Relaxed crystal structures

DyRh3B (Pm-3m), relaxed in PBEsol:
{"group": "Pm-3m", "cell": {"a": 4.143}, "sites": [["Dy", "1a", 0, 0, 0], ["Rh", "3c", 0, 0.5, 0.5], ["B", "1b", 0.5, 0.5, 0.5]]}

SmRh3 (P63/mmc), relaxed in r2SCAN:
{"group": "P6_3/mmc", "cell": {"a": 5.259, "c": 17.487}, "sites": [["Sm", "2c", "1/3", "2/3", 0.25], ["Sm", "4f", "1/3", "2/3", 0.0421], ["Rh", "2a", 0, 0, 0], ["Rh", "2b", 0, 0, 0.25], ["Rh", "2d", "1/3", "2/3", 0.75], ["Rh", "12k", 0.1668, 0.3336, 0.6274]]}

SmRh3 (Pm-3m), relaxed in r2SCAN:
{"group": "Pm-3m", "cell": {"a": 4.057}, "sites": [["Sm", "1a", 0, 0, 0], ["Rh", "3c", 0, 0.5, 0.5]]}
